Relaxed surfaces of KLiSi10O21 (P2/c)

Miller indices refer to the conventional cell with roughly a = 7.2 Å, b = 24.4 Å, c = 5.2 Å, beta = 102.7°. A slab's termination, or an adsorbate's site, needn't be the most stable one. Unless it was free, the lattice is the bulk crystal's, which may come from another functional.

A (11-1) slab (10 K, 10 Li, 210 O and 100 Si atoms), relaxed in r2SCAN+rVV10 with the first 124 atoms held:
330
Lattice="7.6829 0 0 -2.3704 24.7423 0 0 0 41.685" pbc="T T F"
Si 3.906 1.614 16.61
O -0.231 9.296 16.62
O -1.133 17.692 16.606
O -0.001 6.626 16.838
O 2.984 6.639 16.773
O 4.148 18.723 16.752
O 5.333 7.853 17.037
O 4.148 21.6 17.298
Li 1.492 9.883 17.422
Si -0.92 13.982 17.435
O 1.747 22.63 17.446
Si 2.721 18.557 17.477
O -1.134 22.613 17.537
K 5.333 10.856 17.606
Si 0.264 2.963 17.701
Si 3.857 7.619 17.747
O -0.293 15.439 17.728
O 2.106 20.021 17.772
O 2.983 12.797 17.932
O 0.892 4.424 17.985
O 3.215 9.043 17.953
O 0 12.782 18.014
Si -0.921 16.903 17.999
Si 2.722 21.49 18.036
O 4.118 1.836 18.194
Si 0.265 5.887 18.246
O 5.333 13.837 18.172
O 1.237 1.818 18.286
O 6.518 2.859 18.436
O 5.333 16.73 18.72
Si 3.904 13.703 18.91
O 2.932 17.771 18.87
O 6.518 5.752 18.984
O 0.051 17.754 18.962
O 4.169 6.808 19.142
Si -0.924 22.842 19.12
Si 5.09 2.686 19.157
O 1.185 6.792 19.224
O 0.954 10.546 19.203
O 3.277 15.165 19.171
O 4.462 4.151 19.428
Si 0.311 11.971 19.409
O -0.307 24.311 19.384
K 6.518 8.734 19.55
Si 3.905 16.627 19.455
O 2.932 21.719 19.62
Si 1.448 1.032 19.679
Si 5.089 5.607 19.721
Li 2.677 9.706 19.734
O 0.051 21.702 19.71
O 5.333 22.731 19.858
O 6.518 11.736 20.119
O 4.169 12.963 20.318
O 0.021 0.867 20.404
O 1.185 12.951 20.383
O 5.302 1.898 20.55
O 4.4 10.294 20.536
Si 0.263 17.976 20.546
O 2.423 1.879 20.646
Si 3.908 22.564 20.586
Si 1.497 7.036 20.819
O 0.878 19.445 20.807
Si 5.043 11.695 20.866
O 3.291 24.028 20.878
O 4.117 16.851 21.039
Si 6.277 0.755 21.139
O 2.139 8.437 21.149
O 1.237 16.833 21.135
Si 0.261 20.909 21.099
O 5.355 5.78 21.302
O -1.164 17.864 21.281
O 2.37 5.768 21.367
O 0.021 6.994 21.566
O -1.164 20.742 21.827
Li 3.862 9.024 21.951
Si 1.45 13.124 21.964
Si 5.091 17.699 22.006
O 4.117 21.771 21.975
K 0.021 9.997 22.135
O 1.237 21.754 22.065
Si 2.634 2.104 22.23
Si 6.228 6.76 22.276
O 2.077 14.58 22.257
O 4.476 19.162 22.301
O 3.262 3.566 22.514
O 5.585 8.184 22.482
O 2.371 11.923 22.543
O 5.354 11.938 22.461
Si 1.449 16.044 22.528
Si 5.093 20.631 22.565
O 6.488 0.977 22.723
O 0.021 12.978 22.701
O 3.607 0.959 22.815
Si 2.636 5.028 22.775
O 1.206 2.001 22.965
O 0.021 15.871 23.249
Si 6.274 12.844 23.439
O 5.303 16.913 23.399
O 1.206 4.893 23.513
O 2.422 16.895 23.491
Si 1.446 21.983 23.649
Si 7.46 1.828 23.686
O 6.539 5.949 23.671
O 3.325 9.687 23.732
O 5.647 14.306 23.7
O 3.556 5.934 23.753
Si 2.682 11.112 23.938
O 2.063 23.452 23.913
O 6.832 3.292 23.957
Si -1.408 15.768 23.984
K 1.206 7.875 24.079
O 5.303 20.86 24.148
Si 3.818 0.173 24.208
Si -0.224 4.748 24.25
O 2.422 20.843 24.239
Li 5.047 8.847 24.263
O 0.021 21.873 24.387
O 1.206 10.878 24.648
O -1.143 12.104 24.847
O 2.391 0.008 24.933
O 3.555 12.092 24.912
O -0.011 1.039 25.079
O 6.77 9.435 25.065
Si 2.633 17.117 25.075
O 3.293 6.397 8.288
K -0.713 8.604 8.563
O 1.779 8.66 8.934
O 1.667 4.154 9.058
Si 2.949 5.124 9.249
Si 2.846 7.634 9.335
O 4.292 4.269 9.467
O 6.865 3.199 9.615
O 4.652 1.686 9.832
O -0.353 6.638 9.883
Si 5.303 3.155 10.118
O 4.15 8.225 10.136
Si 0.65 3.573 10.23
O 0.365 24.388 10.341
O 2.347 6.277 10.429
Si 4.114 0.457 10.781
O 1.44 2.344 10.921
O -2.118 23.148 10.909
O 3.006 24.197 10.923
Si 0.642 6.258 10.991
O 1.373 14.394 10.99
Li 5.026 11.798 11.127
O 3.216 12.494 11.205
O -0.929 12.78 11.215
O 4.214 14.961 11.242
O 3.311 21.593 11.235
O 0.571 4.68 11.413
Si 2.923 13.998 11.397
Si 4.013 23.044 11.504
Si -0.713 23.791 11.467
O 5.343 3.543 11.67
Si 4.384 8.667 11.691
Si 0.214 13.601 11.791
O 1.207 19.666 11.75
O 5.064 10.093 11.892
O 3.6 1.255 12.132
Si 2.634 20.407 12.179
Si 2.017 1.678 12.289
O 0.753 7.163 12.325
O -1.396 18.611 12.259
O 1.199 0.293 12.425
O 5.321 7.514 12.369
O 3.815 19.319 12.352
O 0.246 22.85 12.367
O 2.948 8.674 12.516
Si -0.05 19.291 12.823
Li 6.662 10.357 12.912
Si 4.566 15.169 12.852
O 5.158 16.596 13.027
O 4.17 23.364 13.068
Si 5.605 3.791 13.221
Si 1.471 8.314 13.183
K 2.654 11.252 13.234
O 2.929 14.567 13.16
Si 4.788 18.264 13.18
O 0.668 9.666 13.394
O 0.584 13.679 13.352
O 6.225 5.27 13.486
O -0.447 20.703 13.54
O 2.137 21.274 13.495
O 1.855 2.643 13.57
O 5.362 13.966 13.576
Si 0.621 21.893 13.625
Si 5.58 6.718 13.736
O 6.598 2.653 13.771
O 4.196 3.742 13.984
O 0.693 18.456 14.012
O 3.258 17.601 14.057
Si 1.634 14.576 14.273
O 6.305 11.511 14.403
O 4.158 6.576 14.483
O 1.173 16.042 14.532
O 5.424 18.862 14.53
Si 2.738 3.511 14.609
Si 4.382 23.649 14.621
O 1.836 7.661 14.654
O 6.49 7.651 14.709
Si 1.819 17.571 14.73
Si 5.664 12.893 14.813
O 7.367 0.386 14.901
O 2.08 4.971 14.881
O 0.547 22.671 15.034
K 4.147 9.444 15.062
Si 6.769 1.855 15.166
Si 2.72 6.416 15.197
Li 0.27 10.482 15.163
O 5.373 22.518 15.195
O 2.967 23.605 15.368
O 4.246 12.534 15.588
O 2.011 13.803 15.608
O 5.332 1.748 15.881
O -1.11 13.76 15.851
O 2.914 2.744 16.018
O 2.051 11.156 15.977
O 0.06 2.728 16.119
Si 5.593 18.884 16.092
Si 1.531 23.43 16.058
Si 6.812 7.886 16.294
Si 2.758 12.526 16.317
O 3.287 0.149 16.368
O 1.819 17.786 16.361
O -1.426 20.3 16.482
Si 5.583 21.753 16.596
Si -1.414 21.72 25.089
O -2.088 23.173 25.203
O 4.72 0.944 25.324
O 3.253 18.581 25.317
Si 3.781 6.205 25.368
Si -0.273 10.845 25.391
O -1.204 16.003 25.566
Si 2.638 20.043 25.627
Si -1.425 24.589 25.593
O 4.488 7.575 25.708
O 3.626 15.987 25.667
O -0.033 4.97 25.834
O 1.207 16.983 25.804
O 4.528 4.928 26.077
O 2.293 6.197 26.097
O 1.202 19.868 26.317
Li 6.269 8.248 26.522
Si 3.819 12.314 26.488
Si -0.23 16.875 26.519
O -1.204 20.955 26.49
K 2.393 9.287 26.623
O 3.622 20.802 26.651
O 4.459 13.759 26.804
O -0.827 18.345 26.784
Si 0.875 5.837 26.872
Si 4.72 1.159 26.955
O 0.05 11.079 26.976
O 4.704 11.07 27.031
Si 3.801 15.22 27.076
Si -0.213 19.824 27.064
O 5.366 2.689 27.153
O 2.381 12.154 27.202
O -1.255 24.611 27.155
O 0.234 7.22 27.282
Si 4.905 4.155 27.412
O 3.281 1.129 27.628
O 5.846 0.275 27.673
O 2.343 14.988 27.701
Si 0.959 12.013 27.949
O -0.059 16.078 27.914
O 1.177 4.765 28.109
O 4.684 16.088 28.115
Si 3.548 21.58 28.06
O 4.616 22.77 28.145
O 0.314 13.461 28.199
O 2.031 22.199 28.19
O 5.955 5.051 28.333
O 5.871 9.065 28.291
Si 1.751 0.467 28.505
O 3.61 4.164 28.525
K 3.885 7.478 28.451
Si 5.068 10.416 28.502
Si 0.934 14.939 28.464
O -0.001 20.109 28.617
O 1.381 2.135 28.658
Si 1.973 3.562 28.833
Li -0.123 8.374 28.773
Si 4.219 24.182 28.862
O 3.591 10.056 29.169
O 1.219 11.217 29.316
O 5.34 18.438 29.26
O 3.923 20.623 29.318
O 0.353 24.154 29.333
O 0.253 0.12 29.426
O 5.786 11.567 29.36
Si 4.523 17.053 29.396
Si 1.535 23.066 29.506
O 2.939 17.476 29.553
O 1.475 8.637 29.793
Si 6.325 5.129 29.894
O 2.962 23.807 29.935
Si 2.155 10.064 29.994
O 1.196 15.188 30.015
Si 4.881 19.682 30.218
Si 0.156 20.429 30.181
Si 3.616 4.733 30.288
O 5.968 14.051 30.272
O 2.326 3.77 30.443
O -0.215 5.951 30.47
O 3.324 6.237 30.48
O 0.858 21.88 30.45
Li 1.513 6.932 30.558
O 5.166 4.337 30.695
Si 5.897 12.472 30.694
O 5.1 16.387 30.764
O 1.163 19.276 30.762
O -1.396 20.325 30.776
Si 2.425 18.273 30.904
O 4.192 12.454 31.256
O 3.804 19.085 31.344
O 2.389 10.506 31.549
Si 5.889 15.158 31.455
Si 1.236 15.576 31.567
O -0.791 12.093 31.802
O 1.887 17.045 31.853
O -0.326 15.532 32.07
O 2.247 14.462 32.218
Si 3.693 11.097 32.35
Si 3.59 13.606 32.436
O 4.873 14.576 32.627
O 4.76 10.071 32.751
K -0.431 10.127 33.122
O 3.246 12.334 33.397

A (021) slab (6 K, 6 Li, 126 O and 60 Si atoms), relaxed in r2SCAN+rVV10 with the first 68 atoms held:
198
Lattice="7.0336 0 0 2.4614 26.3125 0 0 0 29.37" pbc="T T F"
O 6.111 11.812 12.286
O 0.244 1.375 12.432
Si 3.895 6.858 12.518
O 3.451 8.366 12.636
O 1.122 10.238 12.583
Si 7.711 11.746 12.7
O 4.329 17.229 12.787
O 5.495 6.793 12.932
O 9.125 22.551 13.026
Si 3.315 1.648 13.119
O 2.845 3.184 13.304
Si 7.096 6.546 13.271
O 3.748 12.036 13.403
O 4.88 1.537 13.48
O 3.133 5.844 13.563
O 8.509 17.422 13.627
Si 5.16 22.826 13.723
Si 6.445 1.36 13.814
Li 1.978 8.939 13.821
O 7.248 5.046 13.902
O 4.685 24.355 13.93
O 2.483 0.681 14.107
K 5.495 9.616 14.102
O 6.726 22.71 14.076
O 7.863 12.36 14.207
Si 3.308 4.394 14.263
O 7.54 7.695 14.255
Si 4.546 17.691 14.318
Si 8.292 22.542 14.408
O 4.07 19.22 14.528
O 4.88 4.257 14.607
O 9.124 26.263 14.564
O 6.111 17.573 14.673
O 4.327 21.855 14.706
O 6.915 2.577 14.769
Si 6.452 4.111 14.947
Si 3.924 12.566 14.924
Si 5.161 25.584 14.862
Si 7.676 17.405 15.008
O 3.461 14.101 15.101
O 8.509 21.135 15.164
O 6.726 25.416 15.197
O 5.495 12.42 15.263
O 3.712 16.727 15.306
O 8.767 23.77 15.343
Si 4.545 20.448 15.463
O 2.835 8.982 15.616
Si 7.067 12.283 15.607
Si 8.291 25.298 15.553
O 2.512 4.317 15.663
K 4.88 7.061 15.769
O 7.893 15.996 15.764
O 6.111 20.279 15.794
O 8.152 18.635 15.94
Li 1.363 7.738 16.049
O 3.127 11.631 15.968
Si 3.931 15.317 16.056
Si 7.676 20.164 16.148
O 4.328 25.567 16.244
O 7.243 10.833 16.307
O 5.495 15.14 16.39
O 6.627 4.641 16.467
Si 3.279 10.131 16.599
O 7.53 13.494 16.567
Si 7.06 15.029 16.752
O 3.712 20.439 16.845
O 4.88 9.884 16.938
O 8.508 25.76 17.084
O 7.006 8.182 7.639
O 1.767 3.666 7.994
O 6.08 3.029 8.209
O 3.102 11.836 8.231
Si 1.559 8.202 8.332
O 3.624 24.514 8.31
O 4.261 7.536 8.368
K 7.434 11.694 8.421
Si 5.687 8.367 8.506
Si 4.672 3.492 8.688
O 4.382 5.021 8.721
Li 3.441 10.144 8.76
O 4.441 18.933 8.79
Si 0.615 3.31 8.945
O 3.081 19.539 8.954
O 5.372 9.774 9.089
O 7.978 24.572 9.073
O 1.547 6.723 9.184
O 4.898 13.726 9.197
Si 6.461 24.814 9.324
O 5.925 26.299 9.266
Si 3.548 12.79 9.373
O 3.709 2.587 9.51
Si 4.439 6.4 9.522
O 1.701 9.321 9.505
O 7.343 19.435 9.465
Si 2.663 24.481 9.511
O 2.418 13.927 9.716
Si 5.696 19.617 9.749
O 6.041 6.954 9.789
O 0.754 1.998 9.912
O 5.358 21.182 9.865
O 7.159 4.56 9.995
Si 1.867 19.355 10.134
O 5.564 23.802 10.104
Si 7.514 6.109 10.21
Si 3.918 1.172 10.28
O 7.017 14.56 10.296
Si 5.413 14.68 10.407
O 4.883 16.217 10.366
O 2.649 23.133 10.468
O 5.458 1.05 10.598
O 2.838 25.717 10.602
O 3.894 11.88 10.765
Si 7.058 0.939 10.889
Si 1.429 14.232 10.938
Si 5.766 22.37 10.862
O 3.768 6.292 10.956
O 1.962 17.989 11.006
O 5.418 18.841 11.136
O 2.128 20.595 11.144
O 7.309 22.331 11.207
K 6.273 9.169 11.364
Li 2.37 9.452 11.366
Si 5.318 17.28 11.525
Si 8.89 22.167 11.467
O 3.032 1.155 11.597
O 0.737 6.553 11.741
O 1.379 12.84 11.746
O 4.87 14.05 11.832
O 1.949 15.472 11.834
O 6.789 16.792 11.908
Si 4.634 12.461 12.088
Si 8.375 16.953 12.095
O 4.889 22.351 12.196
Si 2.63 4.945 17.195
O 6.919 8.299 17.154
O 1.973 6.378 17.324
Si 6.472 9.787 17.323
O 4.254 5.165 17.445
O 3.132 15.356 17.442
O 7.941 20.594 17.681
Si 5.698 4.467 17.834
Si 4.48 26.011 17.813
O 6.083 25.997 18.016
O 1.427 1.167 18.087
O 5.437 2.898 18.14
O 2.103 3.745 18.104
O 2.551 10.163 18.074
Li 7.403 6.77 18.322
O 7.353 15.385 18.312
Si 3.921 20.791 18.426
Si 7.615 25.885 18.432
O 5.525 20.686 18.662
O 3.538 22.305 18.735
O 3.813 24.888 18.75
O 6.686 10.529 18.767
Si 1.908 2.428 19.047
O 6.384 5.304 18.969
Si 3.422 15.618 19.012
Si 7.059 20.594 19.019
O 7.733 24.387 19.13
O 4.745 12.41 19.216
O 5.007 15.512 19.324
O 3.215 19.668 19.333
O 5.614 0.694 19.462
O 2.964 17.071 19.454
O 3.382 1.975 19.563
Si 4.986 2.228 19.592
Si 2.813 10.242 19.668
Si 6.543 15.339 19.706
Si 5.566 11.058 19.76
O 2.771 14.319 19.751
O 7.261 19.186 19.804
Si 3.727 23.605 19.756
K 4.578 6.965 19.877
Si 6.941 23.321 19.936
O 4.405 9.948 19.966
O 7.507 21.837 19.953
Si 3.525 12.967 20.2
O 1.033 2.819 20.288
O 6.952 7.64 20.308
O 2.48 11.732 20.276
O 5.417 23.465 20.255
Li 6.807 4.114 20.395
Si 3.178 18.42 20.411
O 2.056 9.127 20.512
O 6.995 16.649 20.578
Si 6.414 18.109 20.562
O 6.789 14.062 20.657
O 5.291 3.147 20.831
Si 1.387 7.668 20.758
O 4.894 18.319 20.834
O 2.697 23.621 20.909
O 6.258 11.526 21.166
O 2.343 6.567 21.273
O 4.347 13.307 21.59
O 2.194 18.483 21.59
Si 5.969 13.054 21.655
K 2.945 3.852 21.775

A (12-1) slab (6 K, 6 Li, 126 O and 60 Si atoms), relaxed in r2SCAN+rVV10 with the first 72 atoms held:
198
Lattice="7.6829 0 0 2.9422 25.9986 0 0 0 28.7111" pbc="T T F"
O 5.312 6.096 12.09
O 7.342 10.698 12.06
Si 6.847 17.122 12.099
Si 5.577 2.338 12.302
O 5.082 8.763 12.341
O 7.112 13.364 12.311
O 4.127 13.341 12.373
O 2.963 7.269 12.5
O 1.747 1.142 12.591
Si 7.985 12.02 12.629
O 6.549 1.109 12.678
O 6.205 3.728 12.836
Si 9.701 23.301 12.852
O 4.148 2.108 13.007
O 5.874 22.108 13.148
Si 1.487 6.915 13.158
Li 6.804 9.201 13.232
O 2.994 22.075 13.234
Si 5.578 5.122 13.348
Si 3.205 18.26 13.408
O 10.318 24.701 13.368
O 8.527 8.282 13.609
K 2.963 10.127 13.583
O 8.276 23.063 13.56
Si 2.72 1.812 13.688
O 7.059 17.067 13.698
O 4.18 17.033 13.79
Si 6.76 0.092 13.913
O 3.82 19.662 13.922
Si 4.393 13.235 13.96
O 4.148 4.861 14.052
O 9.461 18.022 14.113
O 2.092 3.207 14.21
O 8.296 11.982 14.242
Si 6.85 22.772 14.247
O 5.313 11.952 14.321
O 1.798 5.873 14.391
O 6.498 5.844 14.469
O 5.019 14.619 14.501
Si 3.203 21.052 14.464
O 8.276 25.802 14.598
O 2.963 12.964 14.66
Si 2.718 4.59 14.751
Si 8.034 17.733 14.798
O 6.233 24.162 14.789
O 2.932 0.793 14.921
O 7.735 0.758 15.013
Si 4.391 16.013 15.023
K 4.148 7.699 15.128
O 6.267 9.544 15.102
O 9.461 20.761 15.151
O 7.418 19.123 15.343
Si 6.848 25.564 15.303
Si 1.533 12.703 15.363
Li 7.99 8.624 15.479
O 7.06 21.749 15.477
Si 5.624 10.911 15.553
O 4.179 21.716 15.563
O 2.963 15.717 15.704
O 8.589 14.098 15.875
Si 8.035 20.523 15.859
O 8.245 16.716 16.033
Si 6.809 5.806 16.082
O 5.364 16.683 16.12
O 4.148 10.556 16.211
O 2.984 4.485 16.338
O 7.682 4.461 16.4
O 2.029 9.063 16.37
Si 9.217 15.488 16.409
Si 0.264 0.703 16.612
O 1.799 11.73 16.621
O 7.452 7.128 16.651
K 1.304 10.037 7.026
O 7.441 8.076 7.506
K 3.59 17.102 7.499
O 2.021 14.939 7.825
O 4.533 12.089 7.95
O 3.601 5.844 8.061
O 3.081 8.567 8.147
O 1.883 3.669 8.245
Si 3.32 4.328 8.285
O 4.565 3.387 8.422
Li 4.429 10.102 8.432
O 4.841 0.802 8.62
O 7.058 2.443 8.632
O 5.711 24.798 8.771
Si 6.754 8.211 8.875
Si 3.112 7.248 8.981
Si 5.508 2.192 9.11
O 3.196 23.558 9.072
O 8.82 21.785 9.179
Si 0.698 3.121 9.323
Si 4.598 12.779 9.324
O 4.361 18.563 9.313
O 5.962 9.458 9.363
Si 1.919 15.052 9.356
O 6.733 19.813 9.35
O 8.258 24.411 9.409
Si 7.07 25.503 9.382
O 1.782 6.548 9.62
Si 9.374 23.23 9.693
O 2.347 16.574 9.849
Si 4.548 24.146 9.788
O 6.954 7.006 9.948
O 5.857 13.621 9.905
O 3.141 13.824 9.982
Si 8.052 20.528 9.96
O 7.905 4.465 10.056
O 9.15 19.331 10.107
O 1.519 2.03 10.173
O 4.19 7.303 10.173
O 8.321 14.526 10.238
Si 5.402 19.244 10.239
Si 8.164 6.045 10.425
O 4.069 11.669 10.49
O 4.002 25.442 10.643
O 3.522 0.248 10.739
O 5.428 2.431 10.688
Si 9.607 17.888 10.74
O 5.377 23.13 10.738
Si 6.892 14.307 10.991
Si 1.966 0.709 11.055
Li 5.827 10.107 11.143
O 4.913 20.603 11.069
Si 3.132 12.754 11.28
O 7.441 21.342 11.26
O 9.594 23.306 11.268
O 6.279 15.695 11.54
O 8.342 17.287 11.533
O 5.975 18.331 11.519
Si 5.879 21.781 11.558
Si 4.421 7.438 11.78
O 3.058 18.24 11.823
O 1.789 12.226 11.901
O 8.36 6.069 12.012
O 6.434 11.757 16.699
O 5.322 5.599 16.81
Si 2.69 10.388 16.931
O 6.995 25.584 16.888
O 6.452 0.539 17.179
O 0.832 2.131 17.171
Si 4.174 22.043 17.153
O 4.078 25.493 17.192
Si 3.979 5.071 17.432
O 8.143 20.519 17.443
O 2.612 22.482 17.451
Li 1.284 7.719 17.568
O 5.14 23.221 17.642
Si 7.902 3.519 17.72
Si 5.145 17.117 17.656
O 9.366 15.395 18.023
O 3.589 17.578 17.972
O 4.677 20.694 17.973
Si 8.129 25.936 17.971
O 6.051 18.382 18.068
O 3.042 6.156 18.221
Si 6.63 11.78 18.286
O 6.473 3.3 18.473
O 2.922 10.522 18.538
O 5.592 15.795 18.538
Si 4.652 24.581 18.473
O 8.586 24.494 18.604
O 3.97 4.001 18.729
O 6.889 13.361 18.655
O 1.254 4.204 18.806
O 7.84 10.819 18.763
Si 9.684 23.296 18.751
O 4.764 1.251 18.862
Si 5.505 19.678 18.923
Si 8.362 20.594 19.019
O 5.33 11.278 19.091
O 1.149 8.367 19.348
Si 2.983 18.322 19.329
O 9.478 19.413 19.302
Si 5.192 2.773 19.355
Si 2.513 5.046 19.387
Si 6.414 14.704 19.388
O 3.32 24.011 19.361
O 5.693 25.262 19.398
O 8.916 22.039 19.532
Si 9.286 15.633 19.601
O 6.857 20.266 19.639
Si 3.999 10.578 19.73
Si 8.04 9.615 19.836
O 4.343 19.026 19.94
O 7.736 15.382 20.079
O 2.27 17.024 20.091
Li 2.682 7.723 20.28
O 2.546 14.439 20.29
Si 3.792 13.497 20.426
O 5.228 14.156 20.466
O 4.03 9.259 20.564
O 3.51 11.981 20.65
O 2.578 5.737 20.762
O 5.09 2.887 20.886
K 3.521 0.724 21.212
O 7.353 9.75 21.205
K 5.807 7.789 21.685

A (031) slab (6 K, 6 Li, 126 O and 60 Si atoms), relaxed in r2SCAN+rVV10 with the first 72 atoms held:
198
Lattice="7.0336 0 0 -3.3416 28.6201 0 0 0 29.7396" pbc="T T F"
O 3.712 17.966 12.305
O 4.328 23.125 12.546
O -0.401 7.767 12.667
O -2.06 28.213 12.796
O 0.245 12.855 12.917
O 0.86 18.014 13.158
K 3.649 2.284 13.346
Si 2.693 7.853 13.407
O 1.474 23.178 13.406
O 1.605 4.204 13.507
Si 3.315 13.009 13.642
O 2.055 28.403 13.642
Li 0.132 2.906 13.733
O 4.265 7.653 13.719
O 2.23 9.338 13.832
Si 3.929 18.171 13.89
Si 5.836 7.463 14.036
O 4.88 12.835 13.974
O 2.839 14.483 14.098
Si -2.488 23.337 14.129
O -1.538 18 14.22
O 1.897 6.761 14.286
Si -0.589 12.614 14.277
O 3.454 19.647 14.343
Si -1.908 28.574 14.383
O 6.012 5.918 14.491
O 2.482 11.896 14.461
Si 0.027 17.78 14.519
O -0.923 23.168 14.467
O 4.076 24.821 14.561
O 0.989 1.423 14.743
Si 2.049 5.178 14.665
O 3.096 17.054 14.702
O -0.372 11.101 14.793
Si 0.642 22.939 14.768
O -0.308 28.443 14.781
O 3.713 22.221 14.946
O 5.694 3.279 14.996
O 3.649 4.88 14.959
Si 2.7 10.383 14.972
O 0.245 16.269 15.037
Si 1.293 28.144 15.075
O -0.734 8.501 15.179
Si 3.314 15.542 15.22
O -2.67 27.404 15.249
O 4.265 10.154 15.273
O 0.86 21.426 15.279
Si 5.25 4.748 15.357
O -0.113 13.676 15.397
O 4.88 15.322 15.52
Si 3.93 20.708 15.463
O 1.445 26.562 15.454
Si 5.829 9.986 15.611
O 0.503 18.84 15.641
Si -2.495 25.86 15.704
Si -0.588 15.151 15.85
O -1.538 20.488 15.766
O 1.112 23.984 15.908
Li 6.551 1.796 16.007
O -0.923 25.669 16.021
O 1.287 4.92 16.097
Si 0.027 20.314 16.098
O 5.079 0.498 16.232
O 1.867 10.144 16.333
Si 0.649 25.469 16.333
K 3.034 2.418 16.394
O 2.481 15.309 16.582
O 3.097 20.467 16.823
O 5.402 5.109 16.943
O 3.743 25.556 17.073
O -0.986 10.198 17.194
O -0.37 15.356 17.434
O 3.767 15.586 7.73
O 1.242 10.452 8.464
O -2.243 25.412 8.485
K 5.269 5.119 8.616
O -0.159 19.755 8.596
O 5.508 10.412 9.042
O 2.455 20.747 9.047
Si 4.259 15.842 9.142
O 2.912 6.755 9.324
Si 1.162 19.823 9.322
O 6.299 2.822 9.356
Si 3.998 10.614 9.438
O -1.063 15.591 9.446
Si 0.149 10.172 9.514
O 3.507 12.103 9.64
O 0.345 26.03 9.571
Li 1.484 5.71 9.678
Si -1.396 25.825 9.679
O 4.053 17.348 9.799
O 3.256 9.416 10.119
O -2.594 22.421 10.108
O 0.117 8.682 10.196
Si 0.218 15.283 10.242
O 3.646 14.785 10.307
Si 3.405 21.192 10.309
O 1.94 4.017 10.367
Si 3.337 7.784 10.417
O -1.749 27.284 10.364
Si 2.521 2.605 10.463
O 0.765 13.829 10.517
Si 1.43 25.646 10.616
Si 5.818 2.335 10.748
O 4.061 2.462 10.701
O -0.057 6.027 10.668
Si 3.883 13.273 10.732
O 1.472 18.963 10.677
O 4.273 19.919 10.735
O 1.717 1.279 10.787
O 4.882 7.525 10.817
O 0.226 11.176 10.851
O 0.984 16.408 11.04
Si 4.515 18.341 10.952
O 1.725 24.155 10.988
O -1.365 24.748 10.964
Si -0.54 7.491 11.053
O 5.443 13.077 11.085
O 5.962 0.707 11.163
Si -1.727 23.204 11.237
Si -0.064 12.644 11.341
O -0.951 18.14 11.282
O 2.258 21.624 11.41
Si -1.314 28.391 11.395
O -0.275 22.467 11.513
O 2.196 26.709 11.501
Si 0.594 17.929 11.563
O 0.261 28.392 11.747
Li 0.515 4.516 11.753
O 2.495 7.589 11.828
Si 1.278 22.813 11.843
K 4.313 5.138 11.988
Si 1.844 28.248 12.033
O 6.165 3.175 12.07
O 3.052 12.859 12.06
O 0.518 1.528 17.67
Si 1.498 5.074 17.706
O 0.29 20.464 17.679
K -0.971 28.184 17.751
Si 2.063 10.51 17.896
O 0.846 25.733 17.912
Li 6.168 0.186 17.987
O 3.081 4.931 17.992
O 1.146 6.614 18.239
O 3.617 10.856 18.226
Si 2.747 15.393 18.176
Si 4.656 4.931 18.344
O 1.083 11.699 18.329
Si 3.406 20.678 18.399
Si 5.069 10.118 18.503
O 4.293 15.182 18.457
O 0.721 3.995 18.576
O 2.358 16.915 18.699
O -2.102 20.245 18.655
Si 3.882 25.832 18.686
O 4.707 8.574 18.775
O 1.616 9.168 18.751
Si -1.174 14.982 18.788
O 3.115 22.146 18.889
O -1.541 25.798 18.923
O 2.622 2.24 19.039
Si 0.865 2.367 18.991
O 4.966 3.423 18.953
O -0.931 13.404 19.005
Si -0.541 20.05 19.008
Si 1.912 7.677 19.123
O 1.87 14.359 19.063
O 3.398 27.296 19.071
O 2.576 19.493 19.223
Si 4.163 2.098 19.277
Si 0.005 25.539 19.323
O 4.743 0.686 19.373
O 5.091 6.038 19.375
Si -0.063 12.13 19.43
O -0.304 18.537 19.433
Si 3.123 18.039 19.497
O 3.225 24.64 19.544
O -1.098 10.902 19.632
O 0.085 23.906 19.62
O -0.711 15.974 19.94
Si 4.738 7.497 20.061
O -0.165 21.22 20.099
Li 1.857 27.612 20.062
O 2.997 7.293 20.169
Si 3.192 23.15 20.225
O 4.405 17.731 20.294
Si -0.657 22.708 20.301
O 0.384 1.881 20.383
Si 2.18 13.499 20.417
O 0.429 26.567 20.416
Si -0.917 17.481 20.598
O 0.886 12.575 20.693
O -2.166 22.91 20.697
O 3.5 13.568 21.144
K -1.928 28.203 21.124
O 5.584 7.911 21.255
O 2.1 22.871 21.275
O -0.426 17.737 22.01
